Relaxed structures from a DFT study of these cases:
- Sn on Ga's site with added H near the interface of amorphous HfO2 on amorphous InGa3Zn2O8
- Sn on Ga's site near the interface of amorphous HfO2 on amorphous InGa3Zn2O8

They can include metastable forms and reference structures, such as a clean host or a free molecule. Learned potentials proposed many of the starting structures, and made any amorphous part.

A periodic cell (Ga29Hf40In10O160SnZn20, charge +1), relaxed in r2SCAN:
260
Lattice="11 0 0 0 11 0 0 0 25.96" pbc="T T T"
O 6.236 8.437 -0.002
Ga 0.842 4.87 0.139
O 0.611 1.335 0.38
Ga 1.787 9.386 0.54
O 4.265 0.001 0.659
O 4.499 5.765 0.709
O 10.24 5.856 0.923
O 0.446 8.137 0.85
O 3.417 8.474 0.902
Zn 4.751 1.895 0.973
In 9.73 2.461 1.094
O 7.697 9.988 1.29
O 1.798 5.553 1.618
Zn 7.281 0.869 1.683
O 7.162 5.863 1.69
Zn 7.046 7.998 1.749
In 9.787 9.833 1.788
Zn 5.683 4.571 1.982
O 1.052 10.391 1.953
Ga 1.395 1.297 2.125
O 6.215 2.632 2.114
Ga 4.495 9.788 2.087
O 3.14 2.039 2.175
Ga 0.486 6.8 2.246
O 8.977 7.802 2.314
O 0.553 3.031 2.359
In 3.458 6.797 2.408
O 9.33 0.873 2.469
Ga 8.864 5.641 2.507
O 8.905 3.744 2.614
Zn 2.549 3.866 2.588
O 5.246 8.094 2.845
O 5.768 0.078 2.959
O 1.69 7.865 3.152
O 4.202 4.876 3.262
O 10.544 5.842 3.533
O 3.355 10.188 3.491
Zn 7.476 2.896 3.617
Zn 4.062 1.047 3.707
Ga 1.521 9.675 3.725
Ga 0.065 4.082 3.829
O 10.292 9.668 3.984
O 1.161 0.77 4.087
O 8.162 6.066 4.319
In 9.03 7.991 4.43
Ga 6.723 10.624 4.434
In 10.066 0.816 4.494
O 1.807 4.342 4.456
O 3.546 6.924 4.744
Ga 5.443 7.819 4.716
O 7.075 8.865 4.716
O 7.994 0.946 4.95
O 10.227 2.969 5.044
Ga 3.432 5.04 4.98
O 6.507 3.547 5.117
O 3.687 2.024 5.266
Ga 7.194 5.151 5.529
O 1.651 9.297 5.586
O 5.887 6.385 5.785
O 5.799 0.196 5.932
In 1.919 1.302 6.011
Ga 2.77 7.962 6.053
Zn 4.925 3.032 6.303
O 9.774 8.001 6.388
O 4.57 8.608 6.374
O 10.867 0.417 6.611
Ga 7.329 1.044 6.731
O 3.676 4.596 6.738
Zn 0.064 9.412 6.655
Ga 10.45 3.418 6.799
Ga 4.704 10.311 7.086
O 8.039 5.042 7.236
O 10.79 5.173 7.225
O 1.182 2.86 7.288
O 3.025 0.02 7.381
Zn 1.823 5.127 7.502
Zn 5.528 7.096 7.492
O 6.284 2.324 7.568
O 9.159 2.365 7.635
Sn 9.294 6.561 7.614
O 2.136 7.146 7.561
O 8.293 10.767 7.757
Ga 9.876 0.667 8.213
O 7.414 7.582 8.215
O 0.424 9.706 8.632
O 5.787 10.358 8.559
In 7.699 3.513 8.723
Ga 7.441 9.389 8.84
Ga 2.207 10.258 8.861
Zn 1.778 2.547 9.032
O 4.577 6.508 9.05
Zn 5.475 1.409 9.168
O 3.822 2.776 9.154
O 10.179 6.92 9.347
Ga 2.736 7.244 9.364
Ga 4.219 4.562 9.523
O 3.462 9.044 9.454
O 2.389 5.331 9.613
O 1.937 0.691 9.937
O 6.134 4.539 9.851
Ga 10.726 8.677 10.046
O 9.925 0.981 10.051
O 7.171 1.943 10.074
O 8.932 9.346 10.12
In 6.386 6.637 10.267
O 8.902 4.122 10.448
O 6.433 8.807 10.475
O 1.358 7.802 10.6
O 4.79 0.584 10.749
Ga 4.804 9.762 10.655
O 1.264 3.031 10.813
Ga 9.586 5.83 10.761
Ga 8.315 0.872 11.026
Zn 0.499 0.396 11.145
In 3.303 1.911 11.21
O 8.193 6.845 11.261
Zn 7.199 3.443 11.54
O 3.725 4.084 11.482
Ga 1.864 4.745 11.457
O 0.001 5.203 11.714
Ga 7.971 8.803 11.708
O 0.082 9.562 11.858
In 10.269 3.08 12.021
O 5.165 6.656 11.951
O 7.681 10.653 12.234
O 4.456 9.266 12.37
O 8.352 2.076 12.486
Ga 1.168 7.983 12.487
Ga 4.799 5.049 12.61
O 0.016 1.262 12.816
O 2.147 6.268 12.807
O 2.857 0.907 12.949
O 6.26 4.048 13.035
Zn 5.726 8.068 13.234
O 1.434 3.706 13.311
O 10.607 7.326 13.361
O 7.629 8.25 13.411
Zn 10.395 10.382 13.481
Zn 3.469 10.166 13.642
O 9.798 4.099 13.847
Hf 0.287 5.466 13.889
Hf 7.417 0.781 14.108
Hf 1.597 1.916 14.116
O 2.099 8.568 14.06
O 4.29 5.18 14.408
Zn 8.947 7.409 14.546
Hf 3.194 6.901 14.726
O 8.945 10.665 14.735
O 5.728 1.979 14.752
O 4.933 7.905 14.988
O 0.563 10.796 15.045
Hf 5.751 3.965 15.095
O 8.464 2.116 15.344
O 6.135 10.571 15.256
O 1.681 5.64 15.381
O 3.052 2.394 15.512
O 3.304 10.521 15.522
O 7.346 5.026 15.604
O 10.083 5.926 15.6
O 0.409 2.207 15.745
Hf 9.151 4.058 15.834
Hf 9.962 0.845 16.102
Hf 4.605 0.921 16.144
O 7.968 7.849 16.169
Hf 1.562 9.444 16.166
Hf 6.187 8.838 16.435
O 2.706 7.658 16.606
O 10.994 8.088 16.696
O 5.407 3.97 17.07
O 10.971 4.115 17.071
Hf 0.695 6.194 17.092
Hf 1.843 2.984 17.158
O 10.146 10.374 17.486
O 5.973 1.214 17.607
O 5.493 7.189 17.578
O 8.454 4.269 17.745
Hf 9.146 8.486 17.745
Hf 6.863 5.619 17.824
O 9.536 1.835 17.87
O 3.51 1.86 17.895
O 4.936 9.74 17.878
O 7.503 9.692 17.892
O 2.152 10.087 17.896
O 2.197 4.821 18.018
Hf 3.693 8.083 18.436
O 1.057 1.774 18.554
O 8.248 6.845 18.699
Hf 5.282 2.836 18.812
Hf 10.072 3.648 18.919
O 10.761 5.767 18.915
O 1.666 7.515 18.987
Hf 10.087 0.416 19.241
Hf 6.426 10.948 19.207
Hf 2.692 0.493 19.321
O 6.117 4.751 19.454
O 10.143 8.442 19.543
O 3.846 6.45 19.665
O 6.929 2.095 19.794
Hf 1.793 5.623 19.925
O 4.645 0.938 19.988
O 3.279 9.426 20.082
O 8.371 10.812 20.101
O 0.785 10.791 20.18
O 0.751 3.897 20.323
O 8.89 4.532 20.306
O 9.884 2.075 20.444
O 4.185 3.452 20.43
Hf 9.466 6.515 20.461
Hf 0.97 8.778 20.508
O 6.138 9.752 20.9
O 2.378 1.593 21.125
Hf 4.742 5.335 21.184
Hf 7.585 3.286 21.271
O 0.409 6.796 21.273
O 8.056 7.704 21.32
Hf 0.575 2.276 21.518
O 2.664 5.609 21.749
Hf 8.094 9.65 21.793
Hf 4.38 9.064 21.859
O 10.262 9.476 21.924
Hf 4.213 2.021 21.998
O 6.635 4.928 21.999
O 5.281 7.196 22.008
O 2.281 8.457 22.137
O 6.221 2.162 22.503
O 9.129 5.762 22.524
O 4.252 10.98 22.522
O 8.7 2.804 22.902
O 4.237 3.983 22.897
Hf 7.219 6.714 22.951
O 0.499 3.469 23.114
Hf 1.624 6.787 23.067
O 0.428 0.941 23.221
O 7.109 8.766 23.444
O 8.657 10.773 23.474
Hf 10.653 10.165 23.728
Hf 9.683 4.341 23.811
O 3.172 1.729 24.016
O 0.34 8.228 23.976
O 4.236 8.938 24.005
Hf 7.096 2.243 24.401
O 3.075 6.363 24.409
O 0.281 5.806 24.486
O 5.771 5.988 24.455
Hf 3.925 10.877 24.553
O 6.072 0.348 24.706
Hf 1.27 2.167 24.667
Hf 4.121 4.497 24.775
O 8.388 6.777 24.766
O 8.025 4.004 24.99
O 1.912 10.334 24.951
Hf 7.481 9.961 25.116
Hf 4.61 7.474 25.334
O 5.419 3.039 25.413
Hf 10.167 7.379 25.377
O 10.66 3.501 25.508
O 2.316 3.824 25.476
O 9.592 9.456 25.485
Zn 7.214 5.542 25.777
O 8.213 1.36 25.885

A periodic cell (Ga29Hf40In10O160SnZn20, net moment 1 μB), relaxed in r2SCAN:
260
Lattice="11 0 0 0 11 0 0 0 25.96" pbc="T T T"
Ga 0.863 4.844 0.175
O 0.629 1.336 0.373
Ga 1.807 9.364 0.535
O 4.265 10.991 0.646
O 4.512 5.74 0.727
O 0.496 8.09 0.829
O 10.271 5.832 0.935
O 3.436 8.456 0.898
Zn 4.768 1.888 0.967
In 9.742 2.443 1.081
O 7.697 9.971 1.293
Zn 7.282 0.856 1.677
O 1.829 5.516 1.657
O 7.172 5.854 1.701
Zn 7.067 7.971 1.753
In 9.796 9.826 1.781
O 1.064 10.38 1.927
Ga 1.413 1.299 2.119
O 6.231 2.616 2.099
Zn 5.704 4.562 2.069
Ga 4.495 9.775 2.073
O 3.163 2.035 2.164
Ga 0.515 6.783 2.254
O 9.014 7.785 2.283
O 0.593 3.041 2.37
O 9.335 0.867 2.452
Ga 8.895 5.612 2.505
In 3.471 6.761 2.455
O 8.908 3.727 2.55
Zn 2.623 3.846 2.686
O 5.226 8.08 2.844
O 5.768 0.064 2.952
O 1.72 7.857 3.146
O 4.233 4.895 3.366
O 10.59 5.813 3.544
O 3.356 10.167 3.475
Zn 7.562 2.829 3.592
Zn 4.06 1.017 3.689
Ga 1.517 9.667 3.715
Ga 0.15 4.076 3.869
O 10.32 9.653 3.937
O 1.181 0.767 4.057
O 8.188 6.057 4.283
In 9.049 7.985 4.413
Ga 6.745 10.661 4.435
In 10.09 0.799 4.481
O 1.884 4.26 4.559
Ga 5.443 7.901 4.698
O 7.101 8.897 4.669
O 8.021 0.981 4.92
O 3.461 6.878 4.875
O 10.225 2.97 5.019
O 6.541 3.54 5.014
O 3.692 1.991 5.245
Ga 3.456 5.027 5.157
Ga 7.153 5.162 5.459
O 1.638 9.325 5.579
O 5.903 6.459 5.706
O 5.864 0.23 5.951
In 1.915 1.279 6.005
Ga 2.742 8.004 6.116
Zn 5.065 2.894 6.176
O 4.559 8.688 6.33
O 9.786 7.986 6.37
O 10.826 0.374 6.559
Zn 0.059 9.396 6.674
Ga 7.444 1.083 6.75
Ga 10.444 3.361 6.791
O 4.083 4.532 6.846
Ga 4.73 10.38 7.092
O 7.873 5.075 7.199
O 1.094 2.715 7.301
O 10.562 5.137 7.275
O 3.031 0.035 7.388
Zn 5.569 7.211 7.404
O 6.313 2.302 7.564
O 9.101 2.311 7.591
Sn 9.094 6.624 7.61
O 2.042 7.401 7.712
O 8.319 10.745 7.771
Ga 9.923 0.626 8.224
O 7.353 7.677 8.191
Zn 1.01 5.798 8.262
O 5.769 10.423 8.598
In 7.677 3.559 8.697
O 0.398 9.823 8.665
Ga 4.204 4.634 8.788
O 4.54 6.641 8.909
Ga 7.419 9.452 8.866
Ga 2.208 10.342 8.892
Zn 1.762 2.632 9.03
Zn 5.448 1.502 9.173
O 3.77 2.836 9.154
O 10.274 6.899 9.277
Ga 2.847 7.387 9.464
O 6.005 4.602 9.601
O 2.384 5.439 9.62
O 3.474 9.175 9.557
O 1.95 0.766 9.98
O 9.904 0.991 10.061
O 7.162 2.014 10.095
Ga 10.744 8.724 10.058
O 8.938 9.312 10.117
In 6.286 6.62 10.226
O 8.866 4.14 10.466
O 6.413 8.823 10.477
O 1.373 7.855 10.628
Ga 9.558 5.85 10.726
Ga 4.849 9.874 10.697
O 4.847 0.692 10.807
O 1.128 3.124 10.771
Ga 8.299 0.907 11.03
Zn 0.497 0.455 11.163
In 3.317 1.98 11.221
O 8.139 6.854 11.152
Ga 1.846 4.778 11.437
Zn 7.196 3.447 11.552
O 3.546 4.006 11.705
O 10.986 5.31 11.712
Ga 7.95 8.789 11.686
O 5.052 6.683 11.899
O 0.082 9.602 11.868
In 10.254 3.128 12.03
O 7.695 10.651 12.226
O 4.51 9.353 12.408
O 8.318 2.084 12.516
Ga 1.147 8.03 12.515
Ga 4.72 5.056 12.553
O 10.952 1.281 12.834
O 2.116 6.309 12.843
O 2.781 0.913 12.927
O 6.243 4.137 12.982
Zn 5.696 8.055 13.216
O 1.283 3.707 13.342
O 10.591 7.396 13.41
O 7.601 8.206 13.377
Zn 10.352 10.399 13.476
Zn 3.45 10.212 13.648
O 9.703 4.188 13.82
Hf 0.252 5.508 13.887
Hf 7.4 0.796 14.095
Hf 1.542 1.92 14.112
O 2.102 8.613 14.077
O 4.3 5.229 14.401
Zn 8.922 7.433 14.549
O 5.711 2.018 14.703
Hf 3.178 6.914 14.725
O 8.911 10.667 14.745
Hf 5.758 4.011 15.048
O 4.915 7.936 14.985
O 0.534 10.81 15.053
O 8.443 2.129 15.344
O 6.111 10.605 15.268
O 1.662 5.657 15.383
O 3.007 2.419 15.502
O 3.296 10.565 15.54
O 7.344 5.06 15.598
O 10.073 5.946 15.623
O 0.36 2.219 15.753
Hf 9.145 4.071 15.823
Hf 9.928 0.849 16.109
Hf 4.59 0.983 16.115
O 7.944 7.876 16.164
Hf 1.555 9.462 16.16
Hf 6.162 8.86 16.433
O 2.691 7.67 16.61
O 10.986 8.11 16.702
O 5.407 3.945 17.028
O 10.959 4.126 17.074
Hf 0.687 6.213 17.092
Hf 1.819 2.995 17.152
O 10.125 10.383 17.497
O 5.943 1.207 17.604
O 5.474 7.184 17.559
O 8.438 4.271 17.73
Hf 9.131 8.495 17.742
Hf 6.852 5.629 17.802
O 9.509 1.836 17.881
O 3.491 1.879 17.891
O 4.936 9.714 17.926
O 7.493 9.705 17.895
O 2.141 10.095 17.899
O 2.188 4.826 18.02
Hf 3.681 8.08 18.438
O 1.036 1.779 18.554
O 8.237 6.849 18.685
Hf 5.273 2.843 18.796
Hf 10.052 3.65 18.91
O 10.749 5.769 18.914
O 1.65 7.513 18.987
Hf 10.068 0.419 19.25
Hf 6.404 10.942 19.212
Hf 2.673 0.501 19.316
O 6.079 4.768 19.42
O 10.132 8.443 19.543
O 3.834 6.458 19.676
O 6.915 2.097 19.784
Hf 1.779 5.621 19.926
O 4.627 0.934 19.985
O 3.251 9.422 20.091
O 8.357 10.81 20.113
O 0.771 10.794 20.183
O 0.73 3.898 20.321
O 8.86 4.533 20.282
O 4.182 3.445 20.426
O 9.855 2.083 20.455
Hf 9.46 6.509 20.451
Hf 0.964 8.776 20.513
O 6.132 9.745 20.917
O 2.363 1.604 21.124
Hf 4.741 5.324 21.177
Hf 7.601 3.259 21.274
O 0.405 6.792 21.271
O 8.046 7.689 21.314
Hf 0.556 2.281 21.521
O 2.656 5.59 21.748
Hf 8.094 9.633 21.798
Hf 4.367 9.046 21.86
O 10.264 9.467 21.925
Hf 4.208 2.011 21.992
O 6.638 4.906 21.98
O 5.286 7.181 22.012
O 2.276 8.441 22.147
O 6.223 2.139 22.491
O 9.134 5.738 22.495
O 4.23 10.965 22.512
O 8.702 2.804 22.916
O 4.241 3.973 22.894
Hf 7.227 6.686 22.95
O 0.482 3.472 23.113
Hf 1.624 6.764 23.074
O 0.423 0.934 23.22
O 7.159 8.726 23.467
O 8.662 10.761 23.475
Hf 10.659 10.149 23.731
Hf 9.667 4.36 23.843
O 3.167 1.716 24.006
O 0.324 8.203 23.966
O 4.258 8.922 24.007
Hf 7.102 2.211 24.392
O 3.09 6.356 24.405
O 0.298 5.789 24.503
O 5.782 5.965 24.457
Hf 3.919 10.862 24.545
O 6.067 0.32 24.684
Hf 1.269 2.171 24.656
Hf 4.136 4.481 24.778
O 8.431 6.66 24.753
O 1.909 10.302 24.934
O 8.024 3.959 25.018
Hf 7.487 9.957 25.127
O 5.422 3.007 25.385
Hf 10.178 7.356 25.39
Hf 4.618 7.456 25.35
O 10.669 3.493 25.509
O 2.325 3.818 25.464
O 9.599 9.429 25.488
Zn 7.198 5.496 25.798
O 8.219 1.303 25.861
O 6.261 8.406 25.955

A periodic cell (Ga29Hf40In10O160SnZn20, net moment 1 μB), relaxed in r2SCAN:
260
Lattice="11 0 0 0 11 0 0 0 25.96" pbc="T T T"
O 6.239 8.431 0.026
Ga 0.9 4.863 0.138
O 0.639 1.351 0.375
Ga 1.792 9.382 0.534
O 4.267 10.994 0.643
O 4.526 5.745 0.744
O 10.275 5.871 0.868
O 0.388 8.169 0.878
O 3.402 8.45 0.894
Zn 4.794 1.885 0.98
In 9.766 2.434 1.078
O 7.763 9.938 1.297
O 1.804 5.555 1.637
Zn 7.322 0.837 1.7
O 7.17 5.836 1.77
Zn 7.05 8.006 1.796
In 9.834 9.813 1.787
O 1.105 10.409 1.932
Ga 1.435 1.315 2.127
O 6.254 2.615 2.128
Zn 5.686 4.536 2.099
Ga 4.495 9.778 2.064
O 3.181 2.049 2.163
Ga 8.983 5.638 2.27
Ga 0.521 6.817 2.266
O 0.605 3.058 2.377
O 8.934 7.691 2.423
O 9.351 0.876 2.458
O 8.941 3.774 2.535
In 3.473 6.753 2.474
Zn 2.599 3.843 2.714
O 5.215 8.082 2.838
O 5.801 0.048 2.929
O 1.724 7.877 3.147
O 4.21 4.875 3.374
O 10.5 5.824 3.49
O 3.384 10.182 3.479
Zn 7.608 2.854 3.595
Zn 4.093 1.028 3.687
Ga 1.544 9.697 3.723
Ga 0.102 4.093 3.867
O 10.365 9.657 3.9
O 1.202 0.785 4.066
Ga 6.761 10.643 4.43
In 10.112 0.799 4.497
In 9.121 8.028 4.516
O 1.837 4.327 4.552
O 7.112 8.87 4.649
Ga 5.44 7.902 4.696
O 8.036 0.96 4.921
O 3.438 6.871 4.866
O 10.197 2.973 5.012
O 6.632 3.553 5.054
O 3.705 2.041 5.217
Ga 3.446 5.022 5.177
O 8.623 6.17 5.353
O 5.864 6.39 5.613
O 1.705 9.365 5.58
Ga 7.17 5.126 5.689
O 5.86 0.22 5.932
In 1.955 1.292 6.022
Ga 2.751 7.996 6.121
Zn 5.089 2.897 6.176
O 4.579 8.658 6.33
O 9.862 8.186 6.484
O 10.862 0.427 6.579
Ga 7.447 1.077 6.747
Zn 0.186 9.47 6.748
Ga 10.459 3.343 6.788
O 4.106 4.522 6.854
Ga 4.749 10.353 7.088
O 1.131 2.755 7.286
O 10.523 5.107 7.288
O 3.063 0.04 7.414
Sn 9.069 6.608 7.383
Zn 5.617 7.152 7.365
O 7.668 5.115 7.518
O 6.307 2.28 7.573
O 9.103 2.319 7.599
O 2.034 7.403 7.71
O 8.327 10.762 7.775
O 7.379 7.709 8.083
Ga 9.922 0.64 8.238
Zn 0.931 5.846 8.304
O 5.786 10.402 8.588
O 0.432 9.863 8.713
In 7.667 3.493 8.78
Ga 4.197 4.606 8.818
Ga 7.441 9.426 8.831
O 4.561 6.607 8.877
Ga 2.248 10.356 8.935
Zn 1.737 2.638 9.039
Zn 5.428 1.458 9.159
O 3.75 2.81 9.154
O 10.216 6.879 9.185
Ga 2.855 7.365 9.449
O 2.375 5.438 9.612
O 3.483 9.147 9.58
O 5.945 4.525 9.754
O 1.949 0.781 10.008
Ga 10.727 8.683 10.01
O 9.893 1.001 10.078
O 7.134 1.952 10.122
O 8.94 9.306 10.107
In 6.282 6.576 10.216
O 6.421 8.782 10.45
O 8.856 4.106 10.506
O 1.344 7.824 10.601
Ga 9.552 5.832 10.65
Ga 4.874 9.839 10.702
O 4.827 0.656 10.793
O 1.083 3.142 10.762
Ga 8.294 0.869 11.047
O 8.137 6.83 11.116
Zn 0.481 0.434 11.166
In 3.326 1.973 11.221
Ga 1.819 4.783 11.425
Zn 7.147 3.415 11.569
O 3.512 3.996 11.712
O 10.962 5.336 11.697
Ga 7.949 8.753 11.666
O 5.039 6.674 11.892
O 0.075 9.589 11.861
In 10.231 3.121 12.024
O 7.694 10.612 12.236
O 4.541 9.352 12.422
O 8.291 2.059 12.53
Ga 4.706 5.043 12.537
Ga 1.131 8.027 12.496
O 10.947 1.278 12.843
O 2.098 6.311 12.831
O 2.793 0.921 12.938
O 6.218 4.124 13.006
Zn 5.698 8.026 13.217
O 1.264 3.712 13.34
O 10.59 7.41 13.43
O 7.601 8.165 13.357
Zn 10.344 10.376 13.473
Zn 3.449 10.207 13.637
O 9.689 4.179 13.821
Hf 0.23 5.511 13.873
Hf 7.399 0.788 14.097
Hf 1.54 1.93 14.102
O 2.104 8.614 14.06
O 4.274 5.223 14.39
Zn 8.919 7.435 14.548
O 5.711 2.012 14.72
Hf 3.165 6.912 14.71
O 8.903 10.655 14.751
O 4.912 7.919 14.988
Hf 5.721 4.005 15.056
O 0.514 10.782 15.054
O 8.45 2.12 15.349
O 6.1 10.596 15.27
O 1.644 5.662 15.368
O 3.017 2.427 15.502
O 3.284 10.561 15.535
O 7.316 5.048 15.609
O 10.056 5.94 15.622
O 0.387 2.185 15.768
Hf 9.121 4.071 15.817
Hf 9.929 0.838 16.107
Hf 4.586 0.968 16.118
Hf 1.557 9.454 16.149
O 7.94 7.87 16.164
Hf 6.156 8.853 16.425
O 2.688 7.663 16.604
O 10.979 8.105 16.706
O 5.391 3.958 17.048
O 10.95 4.115 17.063
Hf 0.673 6.204 17.077
Hf 1.819 2.984 17.151
O 10.107 10.38 17.506
O 5.946 1.211 17.605
O 5.472 7.187 17.569
O 8.433 4.271 17.739
Hf 9.126 8.49 17.741
Hf 6.844 5.627 17.804
O 9.515 1.836 17.883
O 3.489 1.867 17.892
O 4.925 9.724 17.907
O 7.482 9.695 17.896
O 2.13 10.09 17.898
O 2.18 4.823 18.011
Hf 3.68 8.082 18.427
O 1.037 1.779 18.571
O 8.234 6.845 18.691
Hf 5.271 2.841 18.797
Hf 10.05 3.652 18.905
O 10.748 5.767 18.911
O 1.653 7.514 18.986
Hf 10.072 0.424 19.25
Hf 6.406 10.942 19.201
Hf 2.674 0.493 19.315
O 6.086 4.765 19.435
O 10.132 8.434 19.543
O 3.836 6.457 19.672
O 6.917 2.099 19.788
Hf 1.785 5.622 19.913
O 4.631 0.934 19.987
O 3.261 9.425 20.083
O 8.356 10.811 20.107
O 0.772 10.791 20.189
O 0.734 3.903 20.32
O 8.872 4.537 20.301
O 4.181 3.444 20.427
O 9.853 2.087 20.462
Hf 9.461 6.514 20.452
Hf 0.966 8.772 20.5
O 6.132 9.742 20.907
O 2.369 1.597 21.129
Hf 4.75 5.325 21.169
Hf 7.602 3.26 21.274
O 0.409 6.792 21.271
O 8.043 7.689 21.321
Hf 0.565 2.289 21.511
O 2.664 5.585 21.74
Hf 8.084 9.638 21.789
Hf 4.372 9.046 21.854
O 10.252 9.464 21.918
Hf 4.216 2.008 21.987
O 6.645 4.91 21.99
O 5.288 7.18 22.015
O 2.291 8.44 22.129
O 6.231 2.142 22.5
O 9.138 5.76 22.53
O 4.244 10.962 22.513
O 8.702 2.811 22.927
O 4.253 3.973 22.895
Hf 7.225 6.691 22.958
O 0.489 3.473 23.113
Hf 1.647 6.766 23.056
O 0.422 0.946 23.216
O 7.147 8.735 23.468
O 8.648 10.779 23.456
Hf 10.652 10.167 23.707
Hf 9.677 4.353 23.842
O 3.176 1.716 24.002
O 0.364 8.229 23.951
O 4.255 8.92 24.01
Hf 7.111 2.215 24.4
O 3.096 6.352 24.41
O 0.316 5.804 24.483
O 5.784 5.975 24.471
Hf 3.925 10.862 24.545
O 6.075 0.326 24.694
Hf 1.283 2.171 24.652
Hf 4.155 4.482 24.773
O 8.408 6.704 24.793
O 1.91 10.319 24.934
O 8.033 3.978 25.036
Hf 7.492 9.954 25.122
Hf 10.185 7.385 25.33
O 5.438 3.013 25.396
Hf 4.607 7.464 25.364
O 9.595 9.438 25.437
O 10.687 3.515 25.515
O 2.344 3.818 25.456
Zn 7.173 5.506 25.822
O 8.226 1.304 25.871
